Relaxed structures from a DFT study of the Σ25 (430)[001] symmetric tilt grain boundary in fluorite CoSi2

They can include metastable forms and reference structures, such as a clean host or a free molecule. Learned potentials proposed many of the starting structures, and made any amorphous part.

One form of the boundary (44 Co and 88 Si atoms), relaxed in r2SCAN:
132
Lattice="5.3155 0 0 -2.6578 13.2889 0 0 0 23.2571" pbc="T T T"
Co 3.987 1.047 0.261
Si 0.001 2.941 0.646
Si 2.657 2.941 0.646
Co 3.987 4.79 0.857
Si 0.031 6.644 0.954
Si 2.627 6.644 0.954
Co -1.329 8.499 1.05
Si 0.001 10.348 1.262
Si 2.657 10.348 1.262
Co -1.329 12.242 1.646
Si 0.03 0.842 2.082
Si 2.628 0.842 2.082
Co 1.329 2.693 2.572
Si -0.052 4.515 2.762
Si 2.71 4.515 2.762
Co 1.329 6.339 2.851
Si -0.034 8.192 2.958
Si 2.692 8.192 2.958
Co 1.329 10.059 3.095
Si 0.106 11.967 3.361
Si 2.552 11.967 3.361
Co 3.987 0.637 3.932
Si 0.016 2.473 4.435
Si 2.641 2.473 4.435
Si 0.085 6.088 4.75
Si 2.573 6.088 4.75
Co 3.987 4.251 4.882
Co -1.329 7.857 4.919
Si -0.036 9.777 4.903
Si 2.694 9.777 4.903
Co -1.329 11.681 5.023
Si 0.085 0.255 5.561
Si 2.573 0.255 5.561
Co 1.329 1.899 6.768
Si 0.05 3.902 6.768
Si 2.607 3.902 6.768
Co 1.329 5.905 6.768
Co 3.987 6.006 6.768
Si 0.054 7.906 6.768
Si 2.603 7.906 6.768
Co 1.329 9.737 6.768
Si 0.001 11.449 6.768
Si 2.656 11.449 6.768
Si 0.085 0.255 7.975
Si 2.573 0.255 7.975
Co -1.329 11.681 8.513
Co -1.329 7.857 8.617
Si -0.036 9.777 8.633
Si 2.694 9.777 8.633
Co 3.987 4.251 8.654
Si 0.085 6.088 8.786
Si 2.573 6.088 8.786
Si 0.016 2.473 9.101
Si 2.641 2.473 9.101
Co 3.987 0.637 9.604
Si 0.106 11.967 10.175
Si 2.552 11.967 10.175
Co 1.329 10.059 10.441
Si -0.034 8.192 10.578
Si 2.692 8.192 10.578
Co 1.329 6.339 10.685
Si -0.052 4.515 10.774
Si 2.71 4.515 10.774
Co 1.329 2.693 10.964
Si 0.03 0.842 11.454
Si 2.628 0.842 11.454
Co -1.329 12.242 11.89
Si 0.001 10.348 12.274
Si 2.657 10.348 12.274
Co -1.329 8.499 12.486
Si 0.031 6.644 12.582
Si 2.627 6.644 12.582
Co 3.987 4.79 12.679
Si 0.001 2.941 12.89
Si 2.657 2.941 12.89
Co 3.987 1.047 13.275
Si 0.03 12.447 13.71
Si 2.628 12.447 13.71
Co 1.329 10.596 14.201
Si -0.052 8.774 14.391
Si 2.71 8.774 14.391
Co 1.329 6.949 14.48
Si -0.034 5.097 14.587
Si 2.692 5.097 14.587
Co 1.329 3.23 14.724
Si 0.106 1.322 14.989
Si 2.552 1.322 14.989
Co -1.329 12.652 15.561
Si 0.016 10.816 16.063
Si 2.641 10.816 16.063
Si 0.085 7.201 16.379
Si 2.573 7.201 16.379
Si -0.036 3.512 16.531
Si 2.694 3.512 16.531
Co 3.987 5.432 16.547
Co -1.329 9.038 16.511
Co 3.987 1.608 16.652
Si 0.085 13.034 17.19
Si 2.573 13.034 17.19
Si 0.001 1.84 18.397
Si 2.656 1.84 18.397
Co 1.329 3.552 18.397
Si 0.054 5.383 18.397
Si 2.603 5.383 18.397
Co -1.329 7.282 18.397
Co 1.329 7.384 18.397
Si 0.05 9.387 18.397
Si 2.607 9.387 18.397
Co 1.329 11.389 18.397
Si 0.085 13.034 19.603
Si 2.573 13.034 19.603
Co 3.987 1.608 20.141
Co 3.987 5.432 20.246
Si -0.036 3.512 20.262
Si 2.694 3.512 20.262
Co -1.329 9.038 20.282
Si 0.085 7.201 20.414
Si 2.573 7.201 20.414
Si 0.016 10.816 20.73
Si 2.641 10.816 20.73
Co -1.329 12.652 21.232
Si 0.106 1.322 21.804
Si 2.552 1.322 21.804
Co 1.329 3.23 22.07
Si -0.034 5.097 22.206
Si 2.692 5.097 22.206
Co 1.329 6.949 22.313
Si -0.052 8.774 22.403
Si 2.71 8.774 22.403
Co 1.329 10.596 22.593
Si 0.03 12.447 23.083
Si 2.628 12.447 23.083

One form of the boundary (44 Co and 88 Si atoms), relaxed in r2SCAN:
132
Lattice="5.3155 0 0 -2.6578 13.2889 0 0 0 23.4689" pbc="T T T"
Co -1.329 12.306 0.161
Si 0.031 0.875 0.592
Si 2.627 0.875 0.592
Co 1.329 2.795 1.025
Si -0.063 4.617 1.162
Si 2.72 4.617 1.162
Co 1.329 6.422 1.312
Si -0.041 8.25 1.418
Si 2.699 8.25 1.418
Co 1.329 10.09 1.597
Si 0.082 11.962 1.891
Si 2.576 11.962 1.891
Co 3.987 0.571 2.478
Si -0.1 2.404 2.701
Si 2.758 2.404 2.701
Co 3.987 4.25 3.259
Si 0.058 6.105 3.262
Si 2.6 6.105 3.262
Co -1.329 7.922 3.342
Si -0.022 9.785 3.416
Si 2.68 9.785 3.416
Co -1.329 11.693 3.588
Co 1.329 3.768 3.715
Si 0.105 0.287 4.16
Si 2.553 0.287 4.16
Co 1.329 5.824 5.219
Si -0.009 7.765 5.271
Si 2.667 7.765 5.271
Co 1.329 9.631 5.29
Si 0.017 11.396 5.311
Si 2.641 11.396 5.311
Si -0.073 3.92 5.491
Si 2.731 3.92 5.491
Co 1.329 1.886 5.649
Si 0.064 0.173 6.585
Si 2.593 0.173 6.585
Co -1.329 11.61 7.054
Si 0.049 6.011 7.215
Si 2.609 6.011 7.215
Co -1.329 7.84 7.184
Si -0.024 9.716 7.166
Si 2.682 9.716 7.166
Co 3.987 4.151 7.383
Si 0.038 2.372 7.738
Si 2.62 2.372 7.738
Co 3.987 0.538 8.235
Si 0.069 11.892 8.764
Si 2.588 11.892 8.764
Co 1.329 10.005 9.001
Co 1.329 6.273 9.142
Si -0.029 8.13 9.104
Si 2.687 8.13 9.104
Si -0.039 4.454 9.357
Si 2.697 4.454 9.357
Co 1.329 2.612 9.611
Si 0.031 0.764 10.073
Si 2.627 0.764 10.073
Co -1.329 12.167 10.536
Si -0.007 10.272 10.831
Si 2.665 10.272 10.831
Co -1.329 8.405 11.004
Si 0.052 6.561 11.098
Si 2.606 6.561 11.098
Co 3.987 4.738 11.252
Si -0.006 2.887 11.502
Si 2.664 2.887 11.502
Co 3.987 0.983 11.896
Si 0.031 12.414 12.326
Si 2.627 12.414 12.326
Co 1.329 10.493 12.759
Si -0.063 8.672 12.897
Si 2.72 8.672 12.897
Co 1.329 6.867 13.046
Si -0.041 5.039 13.152
Si 2.699 5.039 13.152
Co 1.329 3.199 13.332
Si 0.082 1.327 13.626
Si 2.576 1.327 13.626
Co -1.329 12.718 14.212
Si -0.1 10.885 14.435
Si 2.758 10.885 14.435
Si 0.058 7.183 14.997
Si 2.6 7.183 14.997
Co -1.329 9.039 14.994
Co 3.987 5.367 15.076
Si -0.022 3.504 15.151
Si 2.68 3.504 15.151
Co 3.987 1.596 15.322
Co 1.329 9.521 15.449
Si 0.105 13.002 15.895
Si 2.553 13.002 15.895
Si 0.017 1.893 17.045
Si 2.641 1.893 17.045
Co 1.329 3.658 17.024
Si -0.009 5.524 17.006
Si 2.667 5.524 17.006
Co 1.329 7.465 16.953
Si -0.073 9.369 17.225
Si 2.731 9.369 17.225
Co 1.329 11.403 17.383
Si 0.064 13.116 18.319
Si 2.593 13.116 18.319
Co 3.987 1.679 18.789
Si -0.024 3.572 18.901
Si 2.682 3.572 18.901
Co 3.987 5.449 18.918
Si 0.049 7.278 18.949
Si 2.609 7.278 18.949
Co -1.329 9.138 19.117
Si 0.038 10.917 19.472
Si 2.62 10.917 19.472
Co -1.329 12.751 19.97
Si 0.069 1.396 20.498
Si 2.588 1.396 20.498
Co 1.329 3.284 20.735
Si -0.029 5.159 20.839
Si 2.687 5.159 20.839
Co 1.329 7.016 20.876
Si -0.039 8.834 21.092
Si 2.697 8.834 21.092
Co 1.329 10.677 21.346
Si 0.031 12.525 21.807
Si 2.627 12.525 21.807
Co 3.987 1.122 22.27
Si -0.007 3.017 22.565
Si 2.665 3.017 22.565
Co 3.987 4.884 22.738
Si 0.052 6.728 22.832
Si 2.606 6.728 22.832
Co -1.329 8.551 22.987
Si -0.006 10.402 23.236
Si 2.664 10.402 23.236

One form of the boundary (44 Co and 88 Si atoms), relaxed in r2SCAN:
132
Lattice="5.3155 0 0 -2.6578 13.2889 0 0 0 23.3345" pbc="T T T"
Co 3.987 1.003 0.319
Si -0.01 2.911 0.69
Si 2.668 2.911 0.69
Co 3.987 4.772 0.922
Si 0.051 6.608 0.99
Si 2.607 6.608 0.99
Co -1.329 8.454 1.025
Si 0.001 10.303 1.316
Si 2.656 10.303 1.316
Co -1.329 12.198 1.692
Si 0.034 0.801 2.124
Si 2.624 0.801 2.124
Co 1.329 2.657 2.592
Si -0.034 4.502 2.809
Si 2.692 4.502 2.809
Si -0.084 8.183 2.921
Si 2.742 8.183 2.921
Co 1.329 6.366 2.987
Co 1.329 9.956 3.203
Si 0.09 11.917 3.416
Si 2.568 11.917 3.416
Co 3.987 0.566 3.97
Si 0.028 2.418 4.442
Si 2.63 2.418 4.442
Co 3.987 4.136 4.853
Si -0.039 5.988 4.877
Si 2.696 5.988 4.877
Co -1.329 7.932 4.916
Co 1.329 7.951 4.956
Si -0.089 9.868 4.968
Si 2.747 9.868 4.968
Co -1.329 11.748 5.124
Si 0.078 0.287 5.647
Si 2.579 0.287 5.647
Co 1.329 6 6.741
Si -0.006 4.029 6.823
Si 2.664 4.029 6.823
Co 1.329 9.667 6.805
Co 1.329 1.981 6.862
Si -0.074 7.849 6.922
Si 2.732 7.849 6.922
Si 0.027 11.453 6.851
Si 2.631 11.453 6.851
Si 0.081 0.28 8.052
Si 2.577 0.28 8.052
Co -1.329 11.708 8.57
Si -0.019 9.807 8.719
Si 2.677 9.807 8.719
Co 3.987 4.229 8.777
Si 0.039 6.091 8.751
Si 2.618 6.091 8.751
Co -1.329 7.946 8.817
Si 0.028 2.479 9.193
Si 2.63 2.479 9.193
Co 3.987 0.646 9.688
Si 0.091 11.996 10.256
Si 2.567 11.996 10.256
Co 1.329 10.11 10.532
Co 1.329 6.373 10.694
Si -0.02 8.248 10.691
Si 2.678 8.248 10.691
Si -0.047 4.542 10.812
Si 2.705 4.542 10.812
Co 1.329 2.714 11.072
Si 0.023 0.867 11.539
Si 2.634 0.867 11.539
Co -1.329 12.286 11.986
Si -0.01 10.378 12.357
Si 2.668 10.378 12.357
Co -1.329 8.517 12.589
Co 3.987 4.834 12.692
Si 0.051 6.681 12.657
Si 2.607 6.681 12.657
Si 0.001 2.985 12.983
Si 2.656 2.985 12.983
Co 3.987 1.091 13.359
Si 0.034 12.488 13.791
Si 2.624 12.488 13.791
Co 1.329 10.632 14.259
Si -0.034 8.787 14.476
Si 2.692 8.787 14.476
Si -0.084 5.106 14.588
Si 2.742 5.106 14.588
Co 1.329 6.923 14.654
Co 1.329 3.333 14.87
Si 0.09 1.372 15.083
Si 2.568 1.372 15.083
Co -1.329 12.723 15.637
Si 0.028 10.871 16.11
Si 2.63 10.871 16.11
Si -0.039 7.301 16.545
Si 2.696 7.301 16.545
Co -1.329 9.153 16.521
Si -0.089 3.421 16.635
Si 2.747 3.421 16.635
Co 1.329 5.338 16.623
Co 3.987 5.356 16.583
Co 3.987 1.54 16.791
Si 0.078 13.002 17.314
Si 2.579 13.002 17.314
Co 1.329 7.289 18.408
Si 0.027 1.836 18.518
Si 2.631 1.836 18.518
Co 1.329 3.622 18.472
Si -0.006 9.26 18.49
Si 2.664 9.26 18.49
Co 1.329 11.308 18.529
Si -0.074 5.44 18.589
Si 2.732 5.44 18.589
Si 0.081 13.009 19.719
Si 2.577 13.009 19.719
Co 3.987 1.581 20.237
Si -0.019 3.481 20.386
Si 2.677 3.481 20.386
Si 0.039 7.198 20.418
Si 2.618 7.198 20.418
Co -1.329 9.06 20.444
Co 3.987 5.343 20.484
Si 0.028 10.809 20.86
Si 2.63 10.809 20.86
Co -1.329 12.643 21.356
Si 0.091 1.293 21.924
Si 2.567 1.293 21.924
Co 1.329 3.179 22.199
Si -0.02 5.041 22.358
Si 2.678 5.041 22.358
Co 1.329 6.916 22.361
Si -0.047 8.747 22.479
Si 2.705 8.747 22.479
Co 1.329 10.575 22.739
Si 0.023 12.422 23.206
Si 2.634 12.422 23.206

One form of the boundary (44 Co and 88 Si atoms), relaxed in r2SCAN:
132
Lattice="5.3155 0 0 -2.6578 13.2889 0 0 0 23.5854" pbc="T T T"
Co 2.658 9.417 0.3
Si -1.273 11.282 0.491
Si 1.273 11.282 0.491
Co 2.658 13.077 0.629
Si 1.361 1.62 0.779
Si 3.955 1.62 0.779
Co 0 3.478 0.953
Si 1.248 5.353 1.221
Si 4.068 5.353 1.221
Co 0 7.259 1.759
Si -1.273 9.16 1.961
Si 1.273 9.16 1.961
Co 0 10.978 2.564
Si -1.372 12.829 2.554
Si 1.372 12.829 2.554
Co 2.658 1.352 2.705
Si 1.36 3.209 2.765
Si 3.955 3.209 2.765
Co 2.658 5.162 2.937
Si 1.433 7.022 3.542
Si 3.883 7.022 3.542
Co 0 8.84 3.784
Co 2.658 12.41 4.499
Si 1.324 1.131 4.608
Si 3.991 1.131 4.608
Co 0 3.018 4.634
Si 1.3 4.811 4.665
Si 4.015 4.811 4.665
Si -1.306 10.506 4.884
Si 1.306 10.506 4.884
Co 2.658 8.526 5.117
Si 1.395 6.807 6.008
Si 3.921 6.807 6.008
Co 2.658 4.942 6.424
Co 2.658 1.169 6.512
Si 1.355 3.061 6.505
Si 3.961 3.061 6.505
Si -1.386 12.635 6.558
Si 1.386 12.635 6.558
Co 0 10.819 6.805
Si -1.359 9.019 7.181
Si 1.359 9.019 7.181
Co 0 7.17 7.645
Si 1.258 5.236 8.131
Si 4.058 5.236 8.131
Co 0 3.341 8.338
Si 1.367 1.476 8.462
Si 3.949 1.476 8.462
Co 2.658 12.916 8.506
Si -1.289 11.102 8.766
Si 1.289 11.102 8.766
Co 2.658 9.26 9.046
Si -1.366 7.402 9.467
Si 1.366 7.402 9.467
Co 2.658 5.508 9.888
Si 1.329 3.619 10.174
Si 3.987 3.619 10.174
Co 2.658 1.768 10.385
Si -1.379 13.204 10.48
Si 1.379 13.204 10.48
Co 0 11.389 10.671
Si -1.317 9.53 10.913
Si 1.317 9.53 10.913
Co 0 7.629 11.278
Si 1.308 5.766 11.674
Si 4.008 5.766 11.674
Co 0 3.872 12.093
Si 1.385 2.006 12.284
Si 3.931 2.006 12.284
Co 0 0.212 12.422
Si -1.297 11.669 12.572
Si 1.297 11.669 12.572
Co 2.658 9.811 12.746
Si -1.41 7.936 13.014
Si 1.41 7.936 13.014
Co 2.658 6.03 13.552
Si 1.384 4.129 13.753
Si 3.931 4.129 13.753
Si 1.286 0.459 14.347
Si 4.029 0.459 14.347
Co 2.658 2.311 14.357
Co 0 11.937 14.498
Si -1.298 10.08 14.557
Si 1.298 10.08 14.557
Co 0 8.127 14.73
Si -1.225 6.266 15.335
Si 1.225 6.266 15.335
Co 2.658 4.449 15.577
Co 0 0.878 16.292
Co 2.658 10.271 16.427
Si -1.333 12.158 16.401
Si 1.333 12.158 16.401
Si -1.358 8.478 16.458
Si 1.358 8.478 16.458
Si 1.351 2.783 16.677
Si 3.964 2.783 16.677
Co 0 4.763 16.91
Si -1.263 6.482 17.801
Si 1.263 6.482 17.801
Co 0 8.347 18.216
Si -1.303 10.228 18.297
Si 1.303 10.228 18.297
Co 0 12.119 18.305
Si 1.272 0.654 18.351
Si 4.043 0.654 18.351
Co 2.658 2.47 18.597
Si 1.299 4.27 18.974
Si 4.017 4.27 18.974
Co 2.658 6.119 19.438
Si -1.4 8.053 19.924
Si 1.4 8.053 19.924
Co 2.658 9.948 20.131
Co 0 0.373 20.298
Si -1.291 11.812 20.254
Si 1.291 11.812 20.254
Si 1.369 2.187 20.559
Si 3.947 2.187 20.559
Co 0 4.028 20.838
Si 1.292 5.886 21.259
Si 4.024 5.886 21.259
Co 0 7.781 21.681
Si -1.329 9.67 21.967
Si 1.329 9.67 21.967
Co 0 11.521 22.178
Si 1.278 0.085 22.272
Si 4.037 0.085 22.272
Co 2.658 1.9 22.464
Si 1.341 3.759 22.705
Si 3.975 3.759 22.705
Co 2.658 5.66 23.07
Si -1.35 7.523 23.467
Si 1.35 7.523 23.467

The cleaved cell (44 Co and 88 Si atoms, net moment 1.5 μB), relaxed in r2SCAN:
132
Lattice="5.3155 0 0 -2.6578 13.2889 0 0 0 36.2571" pbc="T T F"
Si -0.1 11.393 6.777
Si 2.758 11.393 6.777
Co 1.329 9.665 6.992
Si 0.026 7.818 7.267
Si 2.633 7.818 7.267
Co 1.329 5.927 7.514
Co 3.987 5.927 7.521
Si 0.051 4.016 7.695
Si 2.608 4.016 7.695
Co 1.329 2.121 7.869
Si 0.006 0.229 8.111
Si 2.652 0.229 8.111
Co -1.329 11.646 8.708
Si 0.014 9.825 8.87
Si 2.644 9.825 8.87
Co -1.329 7.964 9.168
Si 0.055 6.158 9.413
Si 2.603 6.158 9.413
Co 3.987 4.305 9.531
Si -0.003 2.411 9.713
Si 2.662 2.411 9.713
Co 3.987 0.548 9.971
Si 0.045 11.977 10.432
Si 2.613 11.977 10.432
Co 1.329 10.111 10.762
Si -0.022 8.27 11.045
Si 2.68 8.27 11.045
Co 1.329 6.402 11.269
Si -0.002 4.525 11.404
Si 2.66 4.525 11.404
Co 1.329 2.656 11.562
Si 0.011 0.801 11.849
Si 2.647 0.801 11.849
Co -1.329 12.219 12.258
Si 0.026 10.37 12.648
Si 2.632 10.37 12.648
Co -1.329 8.55 12.961
Si 0.002 6.685 13.109
Si 2.656 6.685 13.109
Co 3.987 4.806 13.268
Si -0.02 2.915 13.415
Si 2.678 2.915 13.415
Co 3.987 1.012 13.689
Si 0.004 12.444 14.109
Si 2.655 12.444 14.109
Co 1.329 10.606 14.619
Si -0.053 8.792 14.854
Si 2.711 8.792 14.854
Co 1.329 6.971 14.984
Si -0.012 5.109 15.122
Si 2.67 5.109 15.122
Co 1.329 3.216 15.238
Si 0.083 1.302 15.446
Si 2.575 1.302 15.446
Co -1.329 12.638 16.003
Si 0.024 10.816 16.502
Si 2.634 10.816 16.502
Si 0.078 7.211 16.869
Si 2.58 7.211 16.869
Si -0.044 3.498 17.03
Si 2.702 3.498 17.03
Co -1.329 9.051 16.974
Co 3.987 1.587 17.135
Co 3.987 5.428 17.051
Si 0.077 13.02 17.659
Si 2.581 13.02 17.659
Si 0.002 1.822 18.882
Si 2.656 1.822 18.882
Co 1.329 3.542 18.886
Si 0.063 5.384 18.881
Si 2.596 5.384 18.881
Co -1.329 7.296 18.879
Co 1.329 7.39 18.875
Si 0.046 9.39 18.867
Si 2.612 9.39 18.867
Co 1.329 11.39 18.884
Si 0.075 13.025 20.096
Si 2.583 13.025 20.096
Co 3.987 1.585 20.632
Si -0.044 3.498 20.738
Si 2.702 3.498 20.738
Co 3.987 5.429 20.717
Co -1.329 9.052 20.767
Si 0.078 7.213 20.878
Si 2.58 7.213 20.878
Si 0.025 10.813 21.212
Si 2.633 10.813 21.212
Co -1.329 12.632 21.749
Si 0.088 1.302 22.315
Si 2.571 1.302 22.315
Co 1.329 3.216 22.533
Si -0.015 5.104 22.654
Si 2.673 5.104 22.654
Co 1.329 6.969 22.765
Si -0.051 8.798 22.885
Si 2.709 8.798 22.885
Co 1.329 10.617 23.087
Si -0.003 12.452 23.654
Si 2.661 12.452 23.654
Co 3.987 1.019 24.07
Si -0.019 2.925 24.36
Si 2.678 2.925 24.36
Co 3.987 4.808 24.512
Si 0.008 6.679 24.657
Si 2.65 6.679 24.657
Co -1.329 8.536 24.78
Si 0.025 10.362 25.054
Si 2.633 10.362 25.054
Co -1.329 12.221 25.517
Si 0.031 0.806 25.892
Si 2.627 0.806 25.892
Co 1.329 2.672 26.206
Si -0.016 4.542 26.395
Si 2.674 4.542 26.395
Co 1.329 6.412 26.499
Si -0.032 8.272 26.73
Si 2.69 8.272 26.73
Co 1.329 10.111 26.884
Si -0.017 11.899 27.364
Si 2.675 11.899 27.364
Co 3.987 0.508 27.704
Si 0.006 2.387 28.061
Si 2.653 2.387 28.061
Co 3.987 4.29 28.241
Si 0.001 6.186 28.353
Si 2.657 6.186 28.353
Co -1.329 8.042 28.609
Si 0.113 9.802 28.832
Si 2.546 9.802 28.832
Co -1.329 11.571 29.25
Si 2.716 0.014 29.48
Si 5.258 0.014 29.48

The cleaved cell (44 Co and 88 Si atoms, net moment 1.6 μB), relaxed in r2SCAN:
132
Lattice="5.3155 0 0 -2.6578 13.2889 0 0 0 36.2571" pbc="T T F"
Si 0.316 0.181 6.611
Co -1.298 11.526 6.718
Si 0.157 9.784 7.109
Si 2.599 9.812 7.103
Co -1.289 8.039 7.322
Si 0.068 6.213 7.564
Si 2.659 6.212 7.577
Co 4.027 4.332 7.673
Si 0.035 2.442 7.834
Si 2.735 2.435 7.953
Co 4.027 0.524 8.123
Si 0.029 11.942 8.515
Si 2.69 11.905 8.544
Co 1.371 10.115 9.042
Si -0.003 8.273 9.204
Si 2.726 8.27 9.196
Si 0.001 4.567 9.54
Si 2.692 4.552 9.522
Co 1.356 6.424 9.453
Co 1.327 2.68 9.718
Si 0.02 0.806 9.98
Si 2.631 0.796 9.965
Co -1.318 12.222 10.389
Si 0.035 10.376 10.848
Si 2.658 10.365 10.877
Co -1.311 8.545 11.146
Si 0.017 6.681 11.277
Si 2.669 6.691 11.29
Co 3.993 4.807 11.412
Si -0.024 2.922 11.557
Si 2.68 2.926 11.563
Co 3.981 1.018 11.799
Si 2.667 12.462 12.249
Si 0.002 12.456 12.257
Co 1.334 10.626 12.822
Si -0.039 8.806 13.043
Si 2.716 8.803 13.041
Co 1.336 6.976 13.168
Si -0.009 5.107 13.272
Si 2.675 5.104 13.271
Co 1.327 3.215 13.385
Si 0.07 1.305 13.584
Si 2.588 1.306 13.585
Co -1.326 12.638 14.157
Si 0.033 10.82 14.707
Si 2.635 10.821 14.704
Si 0.081 7.22 15.05
Si 2.585 7.22 15.052
Si -0.044 3.497 15.181
Si 2.705 3.496 15.179
Co 3.989 5.431 15.208
Co -1.325 9.059 15.154
Co 3.99 1.588 15.288
Si 0.075 13.031 15.81
Si 2.588 13.031 15.81
Si 0.008 1.818 17.036
Si 2.656 1.818 17.035
Co 1.332 3.54 17.031
Si 0.066 5.384 17.042
Si 2.597 5.385 17.042
Co -1.325 7.297 17.044
Co 1.334 11.389 16.999
Co 1.333 7.39 17.055
Si 0.049 9.389 17.056
Si 2.617 9.389 17.056
Si 0.083 13.005 18.251
Si 2.581 13.007 18.251
Co 3.988 1.578 18.779
Si -0.044 3.495 18.887
Si 2.707 3.495 18.887
Co 3.989 5.426 18.87
Co -1.326 9.049 18.955
Si 0.082 7.208 19.06
Si 2.582 7.208 19.06
Si 0.022 10.809 19.44
Si 2.64 10.81 19.438
Co -1.326 12.634 19.91
Si 0.091 1.299 20.458
Si 2.571 1.299 20.459
Co 1.331 3.219 20.672
Si -0.01 5.109 20.798
Si 2.673 5.108 20.799
Co 1.332 6.965 20.947
Si -0.051 8.783 21.089
Si 2.715 8.783 21.088
Co 1.332 10.593 21.314
Si 0.005 12.434 21.807
Si 2.659 12.434 21.806
Co 3.989 1.013 22.204
Si -0.018 2.924 22.49
Si 2.682 2.924 22.489
Co 3.99 4.811 22.648
Si 0.007 6.683 22.827
Si 2.656 6.682 22.827
Co -1.326 8.546 22.992
Si 0.039 10.358 23.296
Si 2.624 10.358 23.297
Co -1.326 12.192 23.653
Si 0.049 0.789 24.002
Si 2.614 0.789 24.002
Co 1.332 2.662 24.34
Si -0.005 4.529 24.512
Si 2.668 4.529 24.512
Co 1.332 6.404 24.671
Si -0.015 8.271 24.908
Si 2.678 8.271 24.907
Co 1.331 10.119 25.211
Si -0.004 11.963 25.504
Si 2.666 11.963 25.504
Co 3.989 0.568 25.801
Si 0.024 2.409 26.195
Si 2.639 2.409 26.196
Co 3.989 4.269 26.39
Si 0.047 6.134 26.514
Si 2.616 6.134 26.515
Co -1.327 7.973 26.79
Si 0.003 9.833 27.092
Si 2.659 9.833 27.092
Co -1.327 11.74 27.4
Si 2.745 0.239 27.603
Si 5.234 0.239 27.603
Co 1.331 1.973 28.141
Si 0.052 3.944 28.237
Si 2.61 3.944 28.237
Co 1.331 5.854 28.394
Co 3.989 5.886 28.407
Si 0.052 7.759 28.659
Si 2.61 7.759 28.659
Co 1.331 9.614 28.979
Si 0.058 11.429 29.176
Si 2.604 11.428 29.177
Si 1.331 0.081 29.646
